Relaxed point defects in Ag3SbSe2S2 (C2)

Each is one defect in a periodic cell, named by the atoms that it adds and removes. Nearby atoms may have rearranged, and its site needn't be the most stable one. Unless it was free, the lattice is the bulk crystal's, which may come from another functional.

One interstitial H atom (Ag18HS12Sb6Se12, charge +1), loosely relaxed in r2SCAN+rVV10:
49
Lattice="3.5941 -8.5355 5.2647 3.5941 8.5355 5.2647 -5.4537 0 11.0233" pbc="T T T"
S 0.402 -1.254 1.871
Ag 1.464 -0.221 3.893
Se -0.584 1.434 4.66
Ag 3.585 -7.939 5.252
Ag 3.596 3.442 5.302
Se 1.449 -1.391 6.24
Se 1.337 4.359 6.326
H 3.561 -3.553 6.629
Ag -0.677 -3.162 6.917
Ag -0.703 2.561 6.958
S 4.048 1.578 7.16
S -2.274 -1.294 7.407
S 4.126 -4.376 7.559
Sb 2.251 0.273 8.016
Sb 2.231 5.973 8.061
Sb 2.03 -5.611 8.169
S 0.458 1.552 8.92
S 0.419 -4.074 8.965
Ag 5.154 2.56 9.171
Ag 5.308 -2.99 9.372
Ag -1.149 -0.306 9.401
Se 3.14 -1.303 9.793
Se 3.141 4.411 9.826
Se -3.206 1.523 9.982
Ag 0.702 -8.063 10.837
Ag 0.876 -2.2 10.819
Ag 0.872 3.453 10.781
Se 4.881 1.496 11.489
Se -1.409 -1.273 11.765
Se -1.416 4.377 11.782
Ag 2.863 -0.34 12.146
Ag -3.34 2.424 12.335
Ag -3.41 -3.116 12.469
S 1.333 1.607 12.625
S 1.289 -4.1 12.66
Sb -0.514 -5.392 13.52
Sb -0.475 0.324 13.499
Sb -0.493 5.961 13.537
S 3.98 -1.307 14.167
S -2.284 1.579 14.442
S -2.283 -4.099 14.486
Ag 2.446 -3.235 14.687
Ag 2.358 2.607 14.658
Se 0.511 -1.233 15.241
Se 0.382 4.439 15.362
Ag -1.879 -1.952 15.929
Se 2.123 1.61 17.02
Ag 0.135 -0.301 17.583
S 1.317 -1.196 19.599

One interstitial H atom (Ag18HS12Sb6Se12, charge -1), loosely relaxed in r2SCAN+rVV10:
49
Lattice="3.5941 -8.5355 5.2647 3.5941 8.5355 5.2647 -5.4537 0 11.0233" pbc="T T T"
S 0.427 -1.281 1.873
Ag 1.396 -0.19 3.915
Se -0.665 1.564 4.523
Ag 3.427 -2.183 5.092
Ag 3.572 3.365 5.313
Ag 3.593 -7.829 5.411
Se 1.25 -1.348 6.239
Se 1.309 4.354 6.259
Ag -0.701 -3.272 6.908
Ag -0.694 2.509 6.892
S 4.003 1.494 7.207
S -2.231 -1.305 7.419
Sb 2.197 0.172 8.036
Sb 2.235 5.952 8.033
Sb 2.264 -5.148 8.062
S 0.448 1.549 8.914
S 0.191 -4.29 8.988
Ag 5.267 -3.122 9.251
Ag 5.15 2.38 9.255
Ag -1.166 -0.305 9.438
Se 3.023 -1.463 9.791
Se 3.319 4.439 9.773
Se -3.198 1.541 10.076
Ag 0.71 -2.416 10.717
Ag 1.179 3.302 10.715
Ag 0.778 -8.017 10.819
Se 4.929 1.597 11.672
Se -1.479 -1.339 11.767
Se -1.002 4.235 11.764
Ag 3.013 -0.381 12.118
Ag -3.481 -3.21 12.431
Ag -3.343 2.594 12.407
S 1.335 1.433 12.639
S 1.288 -4.13 12.703
Sb -0.54 0.247 13.501
Sb -0.51 -5.432 13.563
Sb -0.403 5.92 13.582
S 4.009 -1.334 14.202
S -2.349 -4.193 14.434
S -2.324 1.561 14.422
Ag 2.354 -3.164 14.739
Ag 2.331 2.299 14.713
Se 0.354 -1.251 15.309
Se 0.39 4.302 15.371
Se 2.143 1.479 17.113
H 0.394 -3.156 17.387
Ag 0.171 -0.37 17.757
S -0.751 -3.649 17.892
S 1.462 -1.245 19.739

One interstitial H atom (Ag18HS12Sb6Se12, atomic moments summing to 0.7 μB), loosely relaxed in r2SCAN+rVV10:
49
Lattice="3.5941 -8.5355 5.2647 3.5941 8.5355 5.2647 -5.4537 0 11.0233" pbc="T T T"
S 0.418 -1.279 1.922
Ag 1.371 -0.137 3.953
Se -0.644 1.663 4.467
Ag 3.544 3.464 5.322
Se 1.405 -1.424 6.228
Se 1.295 4.395 6.349
H 4.05 -3.505 6.491
Ag -0.713 -3.195 6.937
Ag -0.734 2.542 6.873
S 3.998 1.552 7.141
S -2.303 -1.271 7.366
S 4.441 -4.299 7.532
Sb 1.992 -5.265 7.932
Sb 2.221 0.224 8.004
Sb 2.214 5.983 8.096
S 0.418 1.526 8.864
S 0.178 -4.052 9.086
Ag 5.074 2.507 9.186
Ag 5.356 -2.936 9.424
Ag -1.128 -0.387 9.392
Se 3.049 -1.393 9.769
Se 3.12 4.382 9.844
Se -3.138 1.521 9.979
Ag 0.771 -7.926 10.778
Ag 0.861 3.387 10.767
Ag 0.792 -2.235 10.868
Se 4.93 1.387 11.471
Se -1.476 -1.255 11.791
Se -1.375 4.353 11.792
Ag 2.905 -0.365 12.116
Ag -3.309 2.328 12.347
Ag -3.431 -3.164 12.478
S 1.328 1.548 12.627
S 1.288 -4.089 12.699
Sb -0.482 0.293 13.531
Sb -0.488 5.972 13.537
Sb -0.511 -5.394 13.551
S 3.976 -1.273 14.197
S -2.319 -4.149 14.504
S -2.271 1.558 14.485
Ag 2.484 -3.229 14.714
Ag 2.301 2.511 14.686
Se 0.483 -1.267 15.281
Se 0.335 4.415 15.362
Ag -1.932 -1.965 15.906
Ag -1.784 -7.921 16.331
Se 2.137 1.582 17.067
Ag 0.143 -0.306 17.631
S 1.373 -1.15 19.64

One interstitial Be atom (Ag18BeS12Sb6Se12, charge +2), relaxed in r2SCAN+rVV10:
49
Lattice="3.5941 -8.5355 5.2647 3.5941 8.5355 5.2647 -5.4537 0 11.0233" pbc="T T T"
S 0.526 -1.407 1.822
Ag 1.555 -0.009 3.557
Se -0.392 1.581 4.563
Se 1.471 -1.086 6.022
Se 1.31 4.301 6.258
Ag -0.71 2.561 6.937
S 4.122 -4.205 7.079
S -2.454 -1.33 7.207
Ag -0.245 -2.603 7.309
S 3.987 1.727 7.272
Sb 2.31 -5.497 7.96
Sb 2.274 0.251 8.005
Sb 2.342 5.846 7.968
S 0.331 1.37 8.823
S 0.563 -4.186 8.941
Ag 5.143 -3.32 9.155
Ag -1.158 -0.583 9.342
Ag 5.121 2.5 9.332
Se 3.177 -1.385 9.739
Se -3.171 1.357 9.971
Se 2.749 4.617 10.168
Ag 0.876 -7.652 10.773
Ag 0.89 -2.262 10.763
Ag 0.831 2.799 10.806
Be 0.88 5.905 10.759
Se -1.014 4.664 11.339
Se 4.963 1.351 11.576
Se -1.399 -1.38 11.775
Ag 2.929 -0.528 12.139
Ag -3.38 2.471 12.231
Ag -3.346 -3.314 12.403
S 1.18 -4.223 12.574
S 1.448 1.389 12.754
Sb -0.501 0.246 13.523
Sb -0.56 -5.515 13.592
Sb -0.58 5.855 13.56
Ag 2.074 -2.591 14.104
S 4.233 -1.316 14.321
S -2.176 1.756 14.278
S -2.351 -4.201 14.486
Ag 2.481 2.585 14.655
Se 0.465 4.335 15.287
Se 0.307 -1.161 15.453
Ag -1.842 -8.046 16.264
Ag -1.845 -2.4 16.305
Ag -1.829 3.41 16.292
Se 2.142 1.549 16.997
Ag 0.167 -0.115 17.875
S 1.235 -1.393 19.701

One interstitial Be atom (Ag18BeS12Sb6Se12), loosely relaxed in r2SCAN+rVV10:
49
Lattice="3.5941 -8.5355 5.2647 3.5941 8.5355 5.2647 -5.4537 0 11.0233" pbc="T T T"
S 0.477 -1.252 1.941
Ag 1.329 0.333 3.754
Se -0.569 2.112 4.451
Ag 3.416 3.367 5.426
Ag 3.627 -2.627 5.49
Se 1.478 -1.178 5.97
Se 1.173 4.454 6.356
Ag 3.964 -6.502 6.773
Ag -0.551 -2.88 6.892
Ag -0.69 2.442 6.992
S 3.995 1.664 7.228
S -2.36 -1.197 7.381
Sb 1.995 -4.615 8.002
Sb 2.254 0.181 7.958
Sb 2.263 5.992 8.106
S 0.443 1.403 8.913
S -0.077 -3.999 9.091
Ag 5.303 -3.388 9.248
Ag 5.134 2.386 9.326
Ag -1.483 -0.178 9.451
Se 3.285 -1.41 9.682
Se 3.31 4.471 9.855
Ag 6.678 0.024 10.425
Se -3.204 1.705 10.416
Ag 0.983 -7.741 10.639
Ag 1.317 3.027 10.693
Ag 1.116 -2.455 10.771
Se -0.823 4.345 11.517
Se -1.162 -1.421 11.692
Se 4.898 1.781 11.785
Ag 3.057 -0.477 12.051
Be -2.572 3.128 12.163
Ag -3.238 -3.011 12.476
S 1.512 1.42 12.725
S 1.375 -4.136 12.835
Sb -0.456 0.266 13.393
Sb -0.401 5.876 13.532
Sb -0.428 -5.384 13.716
S -2.221 1.838 13.9
S 4.126 -1.127 14.217
S -2.336 -4.206 14.476
Ag 2.22 -2.691 14.684
Ag 2.222 2.477 14.849
Se 0.149 -1.161 15.362
Se 0.169 4.308 15.45
Se 2.41 1.498 17.22
Ag 0.243 -0.045 17.673
S -0.5 -4.214 17.974
S 1.276 -1.401 19.467

One interstitial Be atom (Ag18BeS12Sb6Se12, charge +1, atomic moments summing to 0.7 μB), loosely relaxed in r2SCAN+rVV10:
49
Lattice="3.5941 -8.5355 5.2647 3.5941 8.5355 5.2647 -5.4537 0 11.0233" pbc="T T T"
S 0.524 -1.371 1.894
Ag 1.569 -0.201 3.833
Se -0.389 1.632 4.526
Ag 3.539 -8.12 5.253
Ag 3.476 3.301 5.361
Se 1.426 -1.236 6.196
Se 1.25 4.344 6.32
Ag -0.58 -3.008 6.883
Ag -0.605 2.438 7.009
S 4.044 -4.137 7.082
S -2.133 -1.066 7.132
S 4.062 1.541 7.196
Sb 2.233 -5.431 7.982
Sb 2.385 5.808 8.031
Sb 2.28 0.235 8.075
S 0.41 -4.139 8.86
S 0.526 1.56 9.004
Ag 5.114 -3.399 9.18
Ag 5.2 2.398 9.244
Ag -1.075 -0.308 9.432
Se 3.147 -1.419 9.815
Se 3.239 4.304 9.871
Se -3.215 1.388 10.019
Ag 0.892 -7.6 10.721
Ag 0.849 -2.31 10.736
Ag 0.994 3.435 10.973
Be 0.479 6.383 10.972
Se 4.918 1.405 11.592
Se -1.035 4.996 11.635
Se -1.418 -1.4 11.726
Ag 2.826 -0.364 12.118
Ag -3.409 2.583 12.234
Ag -3.338 -3.296 12.434
S 1.177 -4.367 12.458
S 1.321 1.534 12.684
Sb -0.566 0.286 13.447
Sb -0.575 -5.585 13.529
Ag 2.114 -2.696 13.905
Sb -0.411 6.218 13.91
S 4.183 -1.357 14.294
S -2.304 1.673 14.28
S -2.278 -4.226 14.477
Ag 2.355 2.602 14.717
Se 0.344 -1.239 15.258
Se 0.257 4.196 15.387
Ag -1.854 -2.297 16.234
Se 2.127 1.401 16.997
Ag 0.134 -0.405 17.682
S 1.028 -1.369 19.77

One interstitial Cl atom (Ag18ClS12Sb6Se12, charge -1), loosely relaxed in r2SCAN+rVV10:
49
Lattice="3.5941 -8.5355 5.2647 3.5941 8.5355 5.2647 -5.4537 0 11.0233" pbc="T T T"
Cl 0.668 1.74 1.211
S 0.345 -1.509 1.973
Ag 1.444 -0.219 3.781
Se -0.543 1.517 4.51
Se 1.423 -1.333 6.149
Se 1.352 4.323 6.312
Ag -0.766 2.594 6.815
Ag -0.638 -3.057 6.984
S 4.127 1.557 7.157
S -2.33 -1.299 7.389
S 3.975 -3.638 7.546
Sb 2.385 -5.431 7.897
Sb 2.307 0.224 7.93
Sb 2.192 5.769 8.213
S 0.464 1.462 8.721
S 0.54 -4.153 8.883
Ag 5.243 2.347 9.244
Ag -1.116 -0.435 9.349
Ag 5.486 -2.786 9.529
Se -2.74 1.798 9.782
Se 3.141 -1.205 9.86
Se 3.1 4.223 9.976
Ag 0.826 -2.241 10.628
Ag 6.17 -0.124 10.741
Ag 0.835 3.184 10.711
Ag 0.848 -7.98 10.809
Se -1.751 3.538 11.105
Se 4.45 1.737 11.607
Se -1.469 -1.278 11.735
Ag 2.797 -0.412 12.26
Ag -3.347 -3.217 12.433
S 1.282 -3.978 12.495
S 1.275 1.534 12.745
Sb -0.584 5.766 13.235
Sb -0.461 -5.345 13.348
Ag -3.068 3.432 13.491
Sb -0.528 0.233 13.557
S 4.015 -1.335 14.223
S -2.285 -4.247 14.459
Ag 2.451 -3.19 14.619
S -2.168 1.472 14.731
Ag 2.424 2.667 14.68
Se 0.442 4.509 15.243
Se 0.426 -1.369 15.288
Ag -1.773 -2.441 16.281
Ag -1.743 3.54 16.35
Se 2.167 1.522 16.986
Ag 0.175 -0.4 17.63
S 1.541 -1.114 19.569

One interstitial Cl atom (Ag18ClS12Sb6Se12, charge +1), relaxed in r2SCAN+rVV10:
49
Lattice="3.5941 -8.5355 5.2647 3.5941 8.5355 5.2647 -5.4537 0 11.0233" pbc="T T T"
S 0.251 -1.138 1.939
Ag 1.653 -0.465 3.97
Se -0.146 1.585 4.557
Ag 3.06 2.964 5.303
Ag 3.638 -2.26 5.399
Ag -2.082 0.124 5.408
Se 1.331 -1.38 6.343
Se 1.12 4.403 6.318
Ag -0.779 2.344 6.922
Ag -0.501 -3.47 6.98
S 4.184 -4.157 7.188
S 4.062 1.453 7.178
S -2.038 -1.549 7.495
Sb 2.399 -5.486 8.027
Sb 2.259 0.187 8.112
Sb 2.193 5.903 8.051
S 0.488 1.558 8.926
S 0.667 -4.21 9.057
Ag 5.163 2.499 9.144
Ag 5.277 -3.225 9.246
Ag -1.24 -0.176 9.392
Se 3.19 4.349 9.785
Se 3.237 -1.348 9.868
Se -3.311 1.517 9.869
Ag 0.91 3.451 10.714
Ag 1.036 -2.308 10.93
Se 4.94 1.53 11.549
Se -1.311 -1.355 11.699
Se -1.318 4.279 11.799
Ag 3.002 -0.37 12.243
Ag -3.429 2.46 12.207
S 1.256 1.421 12.479
S 1.253 -4.286 12.628
Ag -3.274 -2.652 13.13
Sb -0.718 -5.453 13.316
Sb -0.471 0.162 13.527
Sb -0.407 5.893 13.523
Ag 2.43 2.766 14.061
S 3.958 -1.436 14.265
S -2.327 1.459 14.252
S -2.223 -4.163 14.681
Ag 2.312 -3.328 14.653
Se 0.416 -1.37 15.32
Se -0.315 4.709 15.985
Ag -1.914 -7.95 16.193
Se 1.15 2.928 16.351
Cl 2.922 0.813 17.089
Ag 0.226 -0.381 17.667
S 1.363 -1.349 19.644

One interstitial Cl atom (Ag18ClS12Sb6Se12, charge +3), loosely relaxed in r2SCAN+rVV10:
49
Lattice="3.5941 -8.5355 5.2647 3.5941 8.5355 5.2647 -5.4537 0 11.0233" pbc="T T T"
S 0.465 -1.189 1.849
Ag 1.343 0.063 3.796
Se -0.686 1.609 4.624
Ag 3.506 -7.843 5.322
Ag 3.579 3.513 5.326
Se 1.405 -1.324 6.021
Se 1.279 4.412 6.22
Ag -1.036 2.969 6.727
Ag -0.679 -2.745 6.876
S 4.024 -4.2 7.205
S 3.939 1.626 7.163
S -2.471 -1.12 7.45
Sb 2.135 6.174 7.81
Sb 2.201 0.183 7.882
Sb 2.131 -5.385 8.021
S 0.266 1.512 8.444
S 0.388 -3.975 8.836
Ag 5.079 -3.103 9.16
Ag 5.075 2.455 9.199
Ag -0.848 5.179 9.428
Ag -1.215 -0.23 9.478
Se 3.131 4.566 9.71
Se 3.032 -1.296 9.777
Se -3.213 1.625 10.163
Ag 0.636 -7.912 10.793
Ag 0.769 -2.262 10.788
Ag 0.699 1.553 10.781
Se 1.143 4.128 10.851
Se 4.793 1.558 11.557
Se -1.475 -1.289 11.793
Ag 2.718 -0.288 12.074
Cl -1.615 4.759 12.217
Ag -3.46 -3.156 12.487
Ag -3.546 2.367 12.585
S 1.108 -3.88 12.91
S 1.247 1.436 13.106
Sb -0.607 -5.377 13.679
Sb -0.59 0.057 13.783
Sb -0.584 6.206 13.859
S 3.941 -1.188 14.101
S -2.463 -4.122 14.527
S -2.219 1.623 14.524
Ag 2.531 2.755 14.879
Se 0.384 4.438 15.379
Se 0.47 -1.474 15.483
Ag -1.769 -2.398 16.375
Se 2.041 1.655 17.106
Ag 0.056 -0.235 17.657
S 1.108 -1.107 19.779

One interstitial Cl atom (Ag18ClS12Sb6Se12, atomic moments summing to 0.7 μB), loosely relaxed in r2SCAN+rVV10:
49
Lattice="3.5941 -8.5355 5.2647 3.5941 8.5355 5.2647 -5.4537 0 11.0233" pbc="T T T"
S 0.503 -1.312 2.078
Ag 1.409 0.026 4.027
Se -0.6 1.694 4.492
S 3.478 -4.143 5.195
Ag 3.751 -7.897 5.516
Se 1.467 4.496 6.248
Se 1.241 -1.322 6.266
Ag -0.575 2.76 6.829
Ag -0.708 -3.292 6.879
S 3.878 1.468 7.092
S -2.192 -1.326 7.369
Sb 2.279 -5.269 7.8
Cl 4.8 -3.936 7.986
Sb 2.072 0.228 8.052
Sb 2.287 5.895 8.147
S 0.336 -4.257 8.889
S 0.312 1.594 8.864
Ag 4.894 1.949 9.263
Ag -1.161 -0.393 9.442
Ag 5.365 -2.066 9.836
Se 2.806 -1.447 9.805
Se 3.214 4.248 9.828
Se -3.06 1.551 10.111
Ag 0.925 -8.081 10.693
Ag 0.892 3.394 10.719
Ag 0.551 -2.448 10.755
Se 4.953 1.274 11.65
Se -1.55 -1.296 11.83
Se -1.293 4.35 11.796
Ag 2.892 -0.449 12.183
Ag -3.357 2.589 12.403
Ag -3.451 -3.197 12.498
S 1.306 1.486 12.55
S 1.228 -4.088 12.674
Sb -0.393 -5.667 13.415
Sb -0.493 0.288 13.527
Sb -0.407 5.965 13.552
S 4.005 -1.397 14.204
S -2.514 -4.681 14.341
S -2.222 1.625 14.463
Ag 2.352 2.436 14.573
Ag 2.428 -3.286 14.685
Se 0.477 -1.25 15.282
Se 0.502 4.412 15.377
Ag -1.893 -1.629 16.195
Ag -1.769 3.484 16.296
Se 2.231 1.386 16.892
Ag 0.173 -0.297 17.727
S 1.647 -0.94 19.64

One interstitial Cl atom (Ag18ClS12Sb6Se12, charge +2, atomic moments summing to 0.7 μB), loosely relaxed in r2SCAN+rVV10:
49
Lattice="3.5941 -8.5355 5.2647 3.5941 8.5355 5.2647 -5.4537 0 11.0233" pbc="T T T"
S 0.461 -1.174 1.796
Ag 1.356 -0.009 3.786
Se -0.658 1.588 4.607
Ag 3.497 -7.806 5.304
Ag 3.576 3.518 5.327
Se 1.396 -1.373 6.023
Se 1.277 4.421 6.227
Ag -1.01 2.955 6.72
Ag -0.67 -2.761 7.078
S 4.038 -4.228 7.207
S 3.933 1.612 7.151
S -2.506 -1.106 7.451
Sb 2.181 0.167 7.845
Sb 2.148 6.191 7.807
Sb 2.144 -5.4 8.031
S 0.248 1.459 8.425
S 0.427 -4.008 8.931
Ag 5.063 -3.104 9.162
Ag 5.035 2.478 9.184
Ag -0.834 5.209 9.374
Ag -1.229 -0.278 9.495
Se 3.022 -1.29 9.749
Se 3.152 4.643 9.698
Se -3.209 1.626 10.146
Ag 0.653 -7.893 10.789
Ag 0.766 -2.201 10.82
Ag 0.732 1.604 10.759
Se 1.157 4.216 10.847
Se 4.781 1.583 11.546
Se -1.499 -1.286 11.829
Ag 2.724 -0.279 12.05
Cl -1.631 4.752 12.219
Ag -3.48 -3.166 12.49
Ag -3.508 2.346 12.571
S 1.108 -3.891 12.885
S 1.238 1.451 13.097
Sb -0.602 -5.377 13.664
Sb -0.582 0.071 13.786
Sb -0.594 6.207 13.85
S 3.957 -1.15 14.078
S -2.456 -4.137 14.517
S -2.233 1.605 14.545
Ag 2.511 2.729 14.882
Se 0.38 4.446 15.373
Se 0.467 -1.47 15.483
Ag -1.767 -2.435 16.378
Se 2.046 1.635 17.122
Ag 0.046 -0.256 17.666
S 1.098 -1.115 19.786

One interstitial Al atom (Ag18AlS12Sb6Se12, charge +3), loosely relaxed in r2SCAN+rVV10:
49
Lattice="3.5941 -8.5355 5.2647 3.5941 8.5355 5.2647 -5.4537 0 11.0233" pbc="T T T"
S 0.558 -1.379 1.79
Ag 1.545 -0.065 3.612
Se -0.385 1.576 4.554
Ag 3.568 -2.339 5.285
Se 1.423 -1.078 6.076
Se 1.29 4.274 6.233
Ag -0.726 2.546 6.915
S 4.08 -4.175 7.065
S 4.032 1.729 7.279
S -2.436 -1.246 7.375
Ag -0.234 -2.477 7.548
Sb 2.371 5.861 7.872
Sb 2.294 -5.49 7.959
Sb 2.303 0.277 8.011
S 0.407 1.481 8.824
S 0.528 -4.251 8.986
Ag 5.14 -3.35 9.136
Ag 5.209 2.456 9.327
Ag -1.031 -0.365 9.568
Se 3.168 -1.407 9.711
Se -3.17 1.396 10.003
Se 2.888 4.716 10.161
Ag 0.887 -7.604 10.769
Ag 0.874 -2.311 10.752
Ag 0.958 2.927 10.784
Al 0.91 5.96 10.785
Se -1.047 4.682 11.415
Se 4.929 1.365 11.582
Se -1.403 -1.415 11.835
Ag 2.79 -0.432 12.009
Ag -3.457 2.459 12.272
Ag -3.367 -3.345 12.443
S 1.209 -4.214 12.598
S 1.376 1.44 12.751
Sb -0.537 0.257 13.547
Sb -0.547 -5.486 13.607
Sb -0.595 5.872 13.687
Ag 2.044 -2.509 14.09
S 4.224 -1.242 14.2
S -2.232 1.743 14.296
S -2.338 -4.183 14.515
Ag 2.438 2.523 14.683
Se 0.476 4.295 15.339
Se 0.294 -1.138 15.475
Ag -1.849 -8.018 16.283
Ag -1.837 3.377 16.304
Se 2.166 1.531 17.033
Ag 0.195 -0.13 17.889
S 1.201 -1.382 19.758

One interstitial Al atom (Ag18AlS12Sb6Se12, charge +1), loosely relaxed in r2SCAN+rVV10:
49
Lattice="3.5941 -8.5355 5.2647 3.5941 8.5355 5.2647 -5.4537 0 11.0233" pbc="T T T"
S 0.558 -1.412 1.776
Ag 1.438 -0.109 3.667
Se -0.433 1.624 4.508
Ag 3.479 -8.16 5.164
Ag 3.463 3.32 5.317
Se 1.729 -1.181 6.074
Se 1.158 4.18 6.295
S -1.743 -0.715 6.941
Ag -0.828 2.371 6.988
S 4.092 -4.223 7.067
S 4.02 1.725 7.317
Ag -0.117 -2.467 7.566
Sb 2.359 5.813 7.812
Sb 2.256 -5.514 7.892
Sb 2.304 0.262 8.055
S 0.459 -4.312 8.949
S 0.445 1.48 8.931
Ag 5.062 -3.499 9.204
Ag 5.18 2.537 9.345
Ag -1.083 -0.468 9.471
Se 3.081 -1.463 9.773
Se -3.237 1.348 10.018
Se 2.983 4.776 10.086
Ag 0.727 -7.47 10.557
Ag 0.804 -2.377 10.756
Ag 1.014 3.082 10.798
Al 1.144 6.224 10.869
Se 4.869 1.344 11.552
Se -0.735 5.007 11.662
Se -1.438 -1.444 11.8
Ag 2.711 -0.505 12.091
Ag -3.504 2.357 12.297
Ag -3.318 -3.419 12.436
S 1.173 -4.29 12.627
S 1.355 1.469 12.709
Sb -0.539 0.248 13.488
Sb -0.608 -5.559 13.588
Sb -0.383 6.484 13.955
S 4.24 -1.289 14.097
Ag 2.166 -2.812 14.27
S -2.27 1.65 14.316
S -2.294 -4.157 14.548
Ag 2.165 2.672 14.734
Se 0.138 4.327 15.305
Se 0.507 -1.084 15.373
Ag -1.552 -2.349 16.29
Se 2.084 1.448 17.052
Ag 0.039 -0.268 17.813
S 0.921 -1.482 19.768

One interstitial Al atom (Ag18AlS12Sb6Se12, charge -1), loosely relaxed in r2SCAN+rVV10:
49
Lattice="3.5941 -8.5355 5.2647 3.5941 8.5355 5.2647 -5.4537 0 11.0233" pbc="T T T"
S 0.364 -1.387 1.811
Ag 0.97 -0.128 3.865
Ag 3.406 -8.025 5.333
Ag 3.224 2.93 5.873
Se 1.758 -1.395 6.043
Se 1.129 4.351 6.364
Ag -0.786 2.27 6.771
Ag -0.459 -2.532 6.963
S -1.838 -0.44 7.065
S 4.213 1.187 7.337
Sb 2.032 -4.893 7.764
Sb 2.261 0.059 8.061
Sb 2.177 5.926 8.051
S -0.172 -4.295 8.71
S 0.666 1.681 8.757
Ag 5.05 2.776 9.036
Se 2.845 -6.663 9.492
Ag 4.819 -2.752 9.469
Ag -0.961 -0.012 9.565
Se 3.193 4.546 9.895
Se 2.66 -1.485 10.014
Se -3.348 1.439 10.048
Ag 0.548 -7.62 10.348
Ag 0.409 -2.826 10.672
Ag 1.114 3.214 10.8
Se 4.868 1.737 11.431
Se -1.628 -1.441 11.583
Se -0.565 4.953 11.81
Ag 3.134 -0.116 12.201
Ag -3.464 2.18 12.443
S 1.06 1.294 12.506
S 1.269 -4.318 12.663
Sb -0.608 -5.503 13.523
Sb -0.661 -0.03 13.477
Al -1.985 4.888 13.744
Sb 0.637 6.453 13.701
S 4.012 -1.275 14.181
S -2.263 -4.002 14.352
S -2.391 1.234 14.449
S -1.895 7.094 14.382
Ag 2.383 -3.223 14.534
Ag 1.772 2.469 14.566
Se 0.577 -1.314 15.237
Se -0.437 3.918 15.299
Ag -1.419 -2.614 16.416
Se 2.025 1.54 16.989
Ag -0.038 5.112 17.537
Ag 0.418 -0.619 17.711
S -0.459 -4.032 18.316

One interstitial Al atom (Ag18AlS12Sb6Se12, atomic moments summing to 0.7 μB), relaxed in r2SCAN+rVV10:
49
Lattice="3.5941 -8.5355 5.2647 3.5941 8.5355 5.2647 -5.4537 0 11.0233" pbc="T T T"
S 0.72 -1.233 1.789
Ag 1.585 -0.105 3.803
Se -0.521 1.448 4.435
Ag 3.465 -8.175 5.159
Ag 3.411 3.374 5.375
Se 1.738 -1.229 6.138
Se 1.092 4.148 6.295
Ag -0.808 2.286 6.88
S -1.726 -0.716 6.969
S 4.062 -4.247 7.068
S 4.029 1.702 7.292
Ag -0.159 -2.529 7.598
Sb 2.419 5.919 7.753
Sb 2.25 -5.584 7.888
Sb 2.307 0.276 8.087
S 0.436 1.508 8.921
S 0.505 -4.339 8.994
Ag 5.003 -3.524 9.222
Ag 5.13 2.61 9.319
Ag -1.071 -0.465 9.476
Se 3.11 -1.462 9.78
Se -3.252 1.349 10.02
Se 2.96 4.793 10.122
Ag 0.611 -7.565 10.526
Ag 0.857 -2.402 10.775
Ag 0.984 3.104 10.802
Al 1.145 6.243 10.86
Se 4.836 1.342 11.484
Se -0.769 5.043 11.679
Se -1.375 -1.46 11.794
Ag 2.756 -0.528 12.115
Ag -3.421 2.422 12.293
Ag -3.373 -3.338 12.441
S 1.204 -4.354 12.612
S 1.367 1.464 12.69
Sb -0.516 0.249 13.492
Sb -0.61 -5.563 13.587
Sb -0.397 6.487 13.948
Ag 2.184 -2.824 14.189
S 4.163 -1.235 14.163
S -2.199 1.71 14.317
S -2.295 -4.128 14.516
Ag 2.129 2.722 14.699
Se 0.111 4.332 15.326
Se 0.525 -1.113 15.366
Ag -1.55 -2.353 16.275
Se 2.025 1.479 17.049
Ag 0.054 -0.305 17.811
S 0.911 -1.518 19.777

One interstitial Al atom (Ag18AlS12Sb6Se12, charge +2, atomic moments summing to 0.7 μB), loosely relaxed in r2SCAN+rVV10:
49
Lattice="3.5941 -8.5355 5.2647 3.5941 8.5355 5.2647 -5.4537 0 11.0233" pbc="T T T"
S 0.561 -1.379 1.778
Ag 1.496 -0.065 3.633
Se -0.404 1.63 4.531
Ag 3.51 -8.1 5.203
Ag 3.536 3.322 5.319
Se 1.568 -1.113 6.066
Se 1.229 4.226 6.263
Ag -0.754 2.457 6.971
S 4.086 -4.196 7.058
S -2.12 -0.919 7.112
S 4.028 1.719 7.315
Ag -0.205 -2.452 7.526
Sb 2.382 5.835 7.833
Sb 2.263 -5.482 7.923
Sb 2.304 0.262 8.043
S 0.475 -4.254 8.949
S 0.419 1.46 8.891
Ag 5.125 -3.465 9.163
Ag 5.19 2.523 9.342
Ag -1.08 -0.43 9.524
Se 3.139 -1.446 9.737
Se -3.222 1.343 10.008
Se 2.928 4.743 10.117
Ag 0.829 -7.532 10.66
Ag 0.85 -2.35 10.744
Ag 0.976 3.003 10.797
Al 0.997 6.067 10.813
Se 4.888 1.375 11.575
Se -0.897 4.845 11.59
Se -1.397 -1.439 11.825
Ag 2.748 -0.481 12.043
Ag -3.469 2.423 12.262
Ag -3.324 -3.353 12.468
S 1.173 -4.282 12.591
S 1.387 1.456 12.731
Sb -0.524 0.265 13.508
Sb -0.587 -5.54 13.603
Sb -0.416 6.226 13.852
S 4.225 -1.292 14.122
Ag 2.096 -2.688 14.155
S -2.241 1.709 14.289
S -2.296 -4.163 14.554
Ag 2.31 2.6 14.727
Se 0.419 -1.111 15.411
Se 0.296 4.258 15.374
Ag -1.695 -2.309 16.323
Se 2.113 1.47 17.043
Ag 0.097 -0.22 17.838
S 1.024 -1.439 19.761
